Relaxed structures from a DFT study of Cu on Ga's site at the Ga core of the 30° Shockley partial in GaAs (F-43m)

They can include metastable forms and reference structures, such as a clean host or a free molecule. Learned potentials proposed many of the starting structures, and made any amorphous part.

The defect in the dipole's cell (As288CuGa287, charge -2), relaxed in r2SCAN:
576
Lattice="21.4436 -19.6645 0.9696 20.3312 19.6645 -0.8532 0 0 16.0337" pbc="T T T"
As 12.496 9.421 -0.365
Ga 28.725 10.221 -0.285
As 17.199 6.134 -0.184
As 24.156 6.117 -0.152
Ga 19.52 6.944 -0.151
Ga 26.463 6.93 -0.204
As 19.489 9.396 -0.163
As 26.429 9.384 -0.208
Ga 14.83 10.246 -0.234
Ga 21.805 10.208 -0.157
As 14.842 12.695 -0.207
Ga 17.265 3.685 -0.119
Ga 24.227 3.663 -0.098
As 21.804 12.662 -0.121
Ga 17.169 13.502 -0.132
Ga 24.112 13.476 -0.149
As 24.137 15.931 -0.074
Ga 22.032 0.395 0.044
As 17.227 15.953 -0.045
Ga 19.552 16.769 -0.019
As 12.97 -0.453 0.142
Ga 15.216 0.418 0.052
Ga 26.867 -2.87 0.23
Ga 12.987 -2.915 0.288
As 31.724 -3.547 0.365
Ga 10.73 -6.305 0.471
Ga 31.611 -5.993 0.473
As 10.758 -3.894 0.477
As 8.393 -7.008 0.597
Ga 6.097 -2.9 0.721
Cu 33.976 -2.818 0.846
As 6.139 -0.425 0.861
Ga 3.897 0.441 0.968
As 41.214 -0.43 1.103
Ga 38.91 0.386 1.166
As 4.217 2.885 1.205
As 34.172 -0.471 1.33
Ga 6.577 3.692 1.266
As 6.637 6.149 1.366
Ga 34.495 3.745 1.511
As 34.526 6.192 1.542
Ga 8.983 6.946 1.553
Ga 11.334 10.297 1.607
As 11.428 2.814 1.681
As 32.193 3.002 1.682
As 13.691 6.137 1.718
Ga 29.914 6.99 1.675
As 29.893 9.433 1.696
As 9.583 -0.619 1.766
Ga 13.745 3.684 1.796
Ga 27.692 3.668 1.848
As 27.627 6.128 1.791
Ga 16.021 6.956 1.804
As 16.001 9.407 1.782
As 22.964 9.387 1.842
Ga 18.325 10.221 1.838
Ga 25.273 10.199 1.805
As 25.264 12.651 1.835
As 25.39 2.849 1.909
As 18.437 2.856 1.909
Ga 20.751 3.669 1.919
As 20.684 6.121 1.861
Ga 22.997 6.933 1.853
As 18.336 12.674 1.873
Ga 20.652 13.488 1.894
As 23.225 -0.423 2.046
As 30.078 -0.413 1.955
Ga 25.533 0.393 2.006
As 20.704 15.943 1.975
Ga 23.017 16.772 1.958
As 16.279 -0.414 2.112
Ga 11.766 0.402 2.075
Ga 18.58 0.408 2.068
As 18.723 -16.802 2.215
Ga 21.028 -15.966 2.179
As 21.043 -3.686 2.188
Ga 16.41 -2.866 2.216
Ga 23.358 -2.875 2.188
As 21.103 -13.507 2.254
Ga 16.496 -12.669 2.316
Ga 23.42 -12.687 2.261
As 16.501 -10.217 2.338
As 23.447 -10.23 2.288
Ga 18.81 -9.406 2.292
Ga 25.773 -9.412 2.328
As 18.788 -6.952 2.274
As 25.767 -6.957 2.301
Ga 21.101 -6.139 2.255
As 14.116 -3.702 2.307
As 28.055 -3.674 2.276
Ga 30.406 -2.848 2.254
Ga 32.235 0.642 2.333
Ga 14.156 -6.157 2.353
Ga 28.097 -6.127 2.362
Ga 9.556 -3.007 2.409
As 30.455 -10.246 2.476
Ga 11.877 -9.442 2.469
As 11.861 -6.997 2.497
As 32.807 -6.902 2.507
Ga 7.233 -6.201 2.616
As 7.251 -3.756 2.67
As 35.151 -3.634 2.747
Ga 7.492 0.418 2.747
Ga 35.149 -6.066 2.765
Ga 37.485 -2.919 2.954
As 2.829 -0.426 2.978
Ga 0.539 0.413 3.037
As 37.778 -0.45 3.158
Ga 35.487 0.368 3.215
As 7.795 2.831 3.258
As 35.62 2.863 3.471
Ga 10.169 3.596 3.606
As 10.165 6.079 3.59
Ga 33.38 6.988 3.565
As 12.497 9.418 3.639
Ga 31.091 3.842 3.694
As 31.052 6.261 3.686
Ga 12.495 6.948 3.694
Ga 28.739 10.221 3.72
As 14.929 2.857 3.844
As 28.848 2.853 3.842
As 17.193 6.126 3.824
Ga 26.471 6.941 3.8
As 19.492 9.393 3.843
As 26.435 9.395 3.798
Ga 14.833 10.231 3.779
As 14.851 12.682 3.8
As 21.923 2.85 3.933
Ga 17.258 3.674 3.893
Ga 24.229 3.664 3.907
As 24.164 6.12 3.854
Ga 19.516 6.94 3.858
Ga 21.809 10.209 3.851
As 21.818 12.666 3.884
Ga 17.176 13.493 3.887
Ga 24.129 13.486 3.858
As 24.181 15.946 3.929
Ga 22.068 0.399 4.04
Ga 28.936 0.365 3.967
As 17.24 15.945 3.975
Ga 19.557 16.769 3.999
As 19.77 -0.419 4.062
As 26.639 -0.426 4.054
Ga 15.059 0.414 4.086
As 22.18 -16.787 4.176
Ga 17.573 -15.965 4.235
Ga 24.505 -15.954 4.185
As 17.577 -3.689 4.217
As 24.53 -3.693 4.217
Ga 19.881 -2.87 4.183
Ga 26.855 -2.874 4.241
As 12.733 -0.432 4.198
As 17.64 -13.503 4.302
As 24.583 -13.498 4.268
Ga 19.947 -12.684 4.266
Ga 26.914 -12.68 4.329
As 19.965 -10.226 4.293
As 26.953 -10.22 4.346
Ga 22.281 -9.411 4.288
As 15.327 -6.962 4.342
As 22.265 -6.956 4.269
Ga 17.631 -6.141 4.28
Ga 24.588 -6.146 4.29
Ga 12.94 -2.882 4.3
As 13.049 -10.238 4.442
Ga 15.348 -9.412 4.354
As 29.306 -6.925 4.395
As 31.68 -3.573 4.37
Ga 29.289 -9.393 4.451
Ga 10.671 -6.141 4.489
Ga 31.646 -6.046 4.474
As 10.637 -3.66 4.501
As 8.385 -6.993 4.605
Ga 6.167 -2.902 4.723
Ga 34.099 -2.87 4.805
As 6.415 -0.437 4.819
Ga 32.269 0.64 4.827
Ga 4.085 0.416 4.939
As 41.15 -0.427 5.134
Ga 38.853 0.404 5.197
As 4.247 2.873 5.203
As 34.389 -0.441 5.272
Ga 6.593 3.682 5.26
As 6.647 6.142 5.363
Ga 34.514 3.751 5.488
As 32.233 2.965 5.64
As 34.533 6.195 5.551
Ga 8.988 6.941 5.554
Ga 11.336 10.272 5.617
As 11.386 2.79 5.712
As 13.679 6.118 5.73
Ga 29.907 7.002 5.714
As 29.89 9.442 5.718
Ga 13.725 3.657 5.813
Ga 27.681 3.673 5.827
As 27.621 6.133 5.8
Ga 16.015 6.936 5.815
As 16.004 9.389 5.79
As 22.964 9.383 5.85
Ga 18.329 10.208 5.846
Ga 25.273 10.194 5.814
As 25.26 12.645 5.849
As 30.255 -0.355 5.944
As 25.381 2.85 5.919
As 18.443 2.855 5.914
Ga 20.756 3.668 5.926
As 20.686 6.12 5.867
Ga 23 6.931 5.857
As 18.349 12.661 5.879
Ga 20.664 13.484 5.898
Ga 18.598 0.407 6.039
Ga 25.495 0.394 6.043
As 20.723 15.941 5.977
Ga 23.033 16.778 5.954
As 16.304 -0.42 6.059
As 23.198 -0.425 6.073
As 18.713 -16.792 6.225
Ga 21.024 -15.961 6.191
As 21.039 -3.688 6.204
Ga 16.41 -2.872 6.209
Ga 23.354 -2.877 6.201
As 21.1 -13.503 6.263
Ga 16.502 -12.67 6.322
Ga 23.418 -12.677 6.271
As 23.451 -10.221 6.296
Ga 18.81 -9.406 6.303
Ga 25.779 -9.404 6.338
As 18.786 -6.952 6.288
As 25.779 -6.947 6.309
Ga 14.16 -6.161 6.347
Ga 21.099 -6.141 6.268
As 14.118 -3.707 6.285
As 28.084 -3.658 6.278
Ga 30.425 -2.793 6.291
Ga 11.625 0.389 6.272
As 16.503 -10.217 6.351
Ga 11.876 -9.445 6.445
As 11.864 -7.002 6.439
Ga 28.114 -6.118 6.372
As 30.455 -10.25 6.483
As 32.798 -6.923 6.532
Ga 7.228 -6.214 6.635
Ga 9.523 -3.006 6.626
As 7.226 -3.773 6.715
Ga 35.145 -6.14 6.77
As 35.181 -3.685 6.877
As 2.871 -0.418 6.917
Ga 7.348 0.438 6.949
Ga 37.529 -2.887 6.959
Ga 0.575 0.416 6.995
As 37.704 -0.422 7.207
As 9.516 -0.612 7.256
Ga 35.397 0.429 7.33
As 7.757 2.857 7.287
As 35.598 2.894 7.486
Ga 10.147 3.612 7.628
As 10.156 6.089 7.602
Ga 33.372 6.99 7.573
Ga 31.096 3.717 7.676
As 31.071 6.175 7.682
Ga 12.492 6.943 7.705
As 12.498 9.412 7.651
Ga 28.724 10.222 7.734
As 28.821 2.875 7.84
As 17.202 6.127 7.833
Ga 26.463 6.93 7.812
As 26.429 9.384 7.809
Ga 14.837 10.218 7.781
As 14.86 12.673 7.808
Ga 29.016 0.425 7.909
As 21.917 2.848 7.944
As 14.95 2.854 7.85
Ga 17.266 3.68 7.898
Ga 24.226 3.664 7.918
As 24.155 6.118 7.865
Ga 19.522 6.939 7.866
As 19.495 9.39 7.853
Ga 21.81 10.204 7.86
As 21.811 12.658 7.895
Ga 17.191 13.486 7.885
Ga 24.117 13.475 7.868
As 24.143 15.93 7.943
As 26.706 -0.414 8.032
As 17.257 15.941 7.974
Ga 19.582 16.771 8
As 19.726 -0.417 8.08
Ga 15.216 0.417 8.068
Ga 22.031 0.395 8.06
As 22.19 -16.786 8.176
Ga 24.516 -15.956 8.184
As 17.558 -3.685 8.227
As 24.545 -3.685 8.221
Ga 19.865 -2.869 8.192
Ga 26.874 -2.865 8.246
As 12.97 -0.454 8.158
Ga 17.575 -15.969 8.252
As 17.636 -13.506 8.314
As 24.587 -13.5 8.268
Ga 19.945 -12.687 8.277
Ga 26.921 -12.691 8.331
As 19.967 -10.228 8.302
Ga 22.284 -9.41 8.298
As 22.272 -6.955 8.276
Ga 17.617 -6.14 8.29
Ga 24.596 -6.14 8.297
Ga 12.987 -2.915 8.305
As 26.953 -10.228 8.354
Ga 15.336 -9.414 8.363
As 15.31 -6.959 8.353
As 29.3 -6.932 8.411
As 31.647 -3.584 8.404
As 13.027 -10.221 8.451
Ga 29.289 -9.403 8.461
Ga 10.729 -6.304 8.489
Ga 31.637 -6.062 8.503
As 10.757 -3.894 8.494
As 8.392 -7.007 8.615
Ga 6.102 -2.9 8.738
Ga 34.012 -2.817 8.876
As 6.139 -0.425 8.878
Ga 3.898 0.442 8.987
As 41.221 -0.427 9.121
Ga 38.923 0.4 9.185
As 4.218 2.885 9.223
As 34.17 -0.373 9.309
Ga 6.578 3.691 9.284
As 6.637 6.147 9.384
Ga 34.493 3.733 9.53
As 34.525 6.182 9.558
Ga 8.983 6.939 9.571
Ga 11.335 10.265 9.631
As 11.428 2.813 9.698
As 32.192 2.983 9.697
As 13.692 6.134 9.736
Ga 29.913 6.988 9.693
As 29.892 9.431 9.714
As 9.583 -0.619 9.783
Ga 13.745 3.68 9.813
As 27.625 6.127 9.808
Ga 16.023 6.945 9.82
As 16.007 9.395 9.798
Ga 25.274 10.198 9.822
As 25.387 2.849 9.926
As 18.437 2.855 9.928
Ga 20.751 3.668 9.937
Ga 27.69 3.667 9.867
As 20.684 6.12 9.88
Ga 22.998 6.932 9.871
As 22.965 9.385 9.861
Ga 18.33 10.213 9.854
As 18.346 12.666 9.891
As 25.265 12.651 9.854
Ga 20.661 13.485 9.91
As 30.048 -0.42 9.974
Ga 25.528 0.394 10.025
As 20.716 15.941 9.995
Ga 23.026 16.772 9.976
As 16.279 -0.414 10.129
As 23.222 -0.424 10.062
Ga 11.766 0.4 10.092
Ga 18.58 0.407 10.085
As 18.726 -16.796 10.232
Ga 21.035 -15.964 10.197
As 21.041 -3.688 10.203
Ga 16.408 -2.867 10.233
Ga 23.356 -2.876 10.203
As 21.103 -13.507 10.271
Ga 16.495 -12.677 10.333
Ga 23.422 -12.686 10.278
As 23.449 -10.229 10.305
Ga 18.808 -9.409 10.308
Ga 25.775 -9.413 10.346
As 18.787 -6.955 10.29
As 25.769 -6.957 10.318
Ga 21.1 -6.141 10.271
As 14.115 -3.703 10.324
As 28.058 -3.679 10.296
As 16.5 -10.223 10.354
Ga 14.155 -6.158 10.37
Ga 28.101 -6.134 10.391
Ga 9.556 -3.007 10.426
Ga 30.394 -2.836 10.35
Ga 32.178 0.639 10.41
As 30.452 -10.253 10.497
Ga 11.875 -9.442 10.487
As 11.86 -6.997 10.515
As 32.798 -6.929 10.548
Ga 7.234 -6.2 10.634
As 7.252 -3.755 10.689
Ga 35.147 -6.148 10.773
Ga 7.492 0.417 10.765
As 35.189 -3.696 10.857
Ga 37.544 -2.904 10.96
As 2.829 -0.426 10.996
Ga 0.538 0.413 11.061
As 37.787 -0.446 11.174
Ga 35.496 0.343 11.294
As 7.795 2.83 11.276
As 35.614 2.845 11.488
Ga 10.169 3.594 11.623
As 10.165 6.077 11.609
Ga 33.379 6.983 11.582
Ga 31.091 3.831 11.714
As 31.052 6.252 11.7
Ga 12.494 6.942 11.714
As 12.496 9.411 11.665
Ga 28.738 10.222 11.737
As 17.193 6.126 11.844
Ga 26.47 6.941 11.818
As 26.434 9.395 11.816
Ga 14.833 10.224 11.788
As 14.851 12.673 11.819
As 28.845 2.848 11.86
As 14.929 2.857 11.862
Ga 17.257 3.674 11.911
Ga 24.228 3.664 11.926
As 24.163 6.12 11.872
Ga 19.516 6.939 11.876
As 19.492 9.393 11.863
Ga 21.809 10.209 11.869
As 21.818 12.665 11.904
Ga 17.176 13.491 11.895
Ga 24.129 13.485 11.875
As 24.182 15.945 11.95
Ga 28.925 0.36 12.005
As 21.922 2.85 11.951
As 17.234 15.942 11.999
Ga 19.553 16.766 12.011
As 19.77 -0.419 12.08
As 26.63 -0.43 12.071
Ga 15.059 0.414 12.103
Ga 22.068 0.398 12.059
As 22.18 -16.787 12.195
Ga 24.506 -15.955 12.203
As 17.576 -3.69 12.233
As 24.525 -3.696 12.229
Ga 19.88 -2.871 12.199
As 12.733 -0.432 12.215
Ga 17.573 -15.977 12.258
As 17.636 -13.512 12.321
As 24.582 -13.499 12.286
Ga 19.943 -12.69 12.284
Ga 26.913 -12.682 12.347
As 19.962 -10.231 12.309
Ga 22.278 -9.414 12.305
As 22.262 -6.96 12.284
Ga 17.63 -6.143 12.296
Ga 24.584 -6.149 12.307
Ga 12.94 -2.881 12.317
Ga 26.848 -2.878 12.266
As 26.951 -10.223 12.365
Ga 15.347 -9.415 12.37
As 15.326 -6.965 12.358
As 29.302 -6.93 12.422
As 31.666 -3.579 12.426
As 13.048 -10.243 12.457
Ga 29.287 -9.398 12.475
Ga 10.67 -6.141 12.506
Ga 31.642 -6.056 12.522
As 10.637 -3.66 12.519
As 8.384 -6.993 12.622
Ga 6.167 -2.901 12.741
As 6.415 -0.437 12.836
Ga 34.08 -2.888 12.915
Ga 32.265 0.616 12.896
Ga 4.085 0.415 12.958
As 41.141 -0.43 13.152
Ga 38.839 0.395 13.248
As 4.246 2.872 13.221
As 34.387 -0.454 13.328
Ga 6.592 3.681 13.277
As 6.646 6.14 13.38
Ga 34.513 3.741 13.515
As 34.531 6.188 13.566
Ga 8.986 6.941 13.572
Ga 11.331 10.284 13.638
As 11.386 2.79 13.73
As 32.231 2.957 13.662
Ga 29.907 7.001 13.729
As 29.89 9.44 13.732
Ga 13.725 3.659 13.831
Ga 27.681 3.672 13.848
As 13.678 6.12 13.75
As 27.621 6.132 13.816
Ga 16.012 6.945 13.831
As 15.997 9.399 13.809
Ga 25.271 10.194 13.832
As 25.381 2.848 13.936
As 18.442 2.856 13.933
Ga 20.755 3.669 13.944
As 20.685 6.121 13.886
Ga 22.999 6.932 13.875
As 22.963 9.384 13.868
Ga 18.323 10.215 13.862
As 25.258 12.645 13.868
As 18.338 12.667 13.898
Ga 20.655 13.486 13.914
As 30.242 -0.388 13.965
As 20.713 15.942 13.995
Ga 23.024 16.777 13.971
As 16.304 -0.419 14.076
As 23.198 -0.426 14.091
Ga 18.597 0.408 14.057
Ga 25.495 0.392 14.067
As 18.709 -16.798 14.249
Ga 21.02 -15.965 14.21
As 21.038 -3.689 14.219
Ga 16.411 -2.872 14.226
Ga 23.352 -2.878 14.217
As 21.096 -13.506 14.281
Ga 16.5 -12.673 14.341
Ga 23.414 -12.681 14.288
As 23.446 -10.225 14.313
Ga 18.809 -9.408 14.32
As 18.785 -6.954 14.304
As 25.77 -6.952 14.325
Ga 21.098 -6.142 14.284
As 14.119 -3.707 14.302
As 28.066 -3.664 14.29
Ga 11.625 0.39 14.289
As 16.501 -10.22 14.367
Ga 25.773 -9.408 14.357
Ga 14.16 -6.161 14.364
Ga 28.101 -6.121 14.398
Ga 30.417 -2.835 14.391
As 30.453 -10.252 14.504
Ga 11.877 -9.445 14.46
As 11.865 -7.002 14.455
As 32.799 -6.918 14.564
Ga 9.522 -3.006 14.644
Ga 7.227 -6.214 14.652
As 7.226 -3.773 14.734
Ga 35.145 -6.089 14.773
As 2.867 -0.419 14.933
As 35.112 -3.676 14.976
Ga 37.448 -2.913 14.969
Ga 0.57 0.411 15.014
Ga 7.349 0.438 14.965
As 37.67 -0.437 15.233
As 9.516 -0.612 15.273
As 7.757 2.857 15.304
Ga 35.358 0.423 15.439
As 35.601 2.897 15.507
Ga 10.147 3.614 15.646
As 10.156 6.091 15.62
Ga 33.374 6.992 15.589
Ga 31.095 3.723 15.698
As 31.071 6.179 15.695
Ga 12.49 6.953 15.722
Ga 29.029 0.422 15.938
As 14.95 2.856 15.868
As 28.822 2.873 15.856
As 26.713 -0.416 16.049
As 21.918 2.848 15.961
As 19.727 -0.417 16.097
As 22.187 -16.79 16.194
Ga 24.512 -15.959 16.201
As 17.56 -3.685 16.244
As 24.539 -3.686 16.238
Ga 19.867 -2.869 16.209
Ga 17.57 -15.963 16.274
As 17.638 -13.502 16.333
As 24.583 -13.504 16.285
Ga 19.945 -12.684 16.295
Ga 26.916 -12.694 16.348
As 19.967 -10.226 16.319
Ga 22.283 -9.41 16.315
As 22.27 -6.955 16.294
Ga 17.618 -6.139 16.306
Ga 24.593 -6.141 16.314
As 26.947 -10.234 16.37
Ga 15.336 -9.412 16.379
As 15.311 -6.958 16.37
As 29.295 -6.938 16.423
As 13.028 -10.22 16.466
Ga 29.279 -9.4 16.478
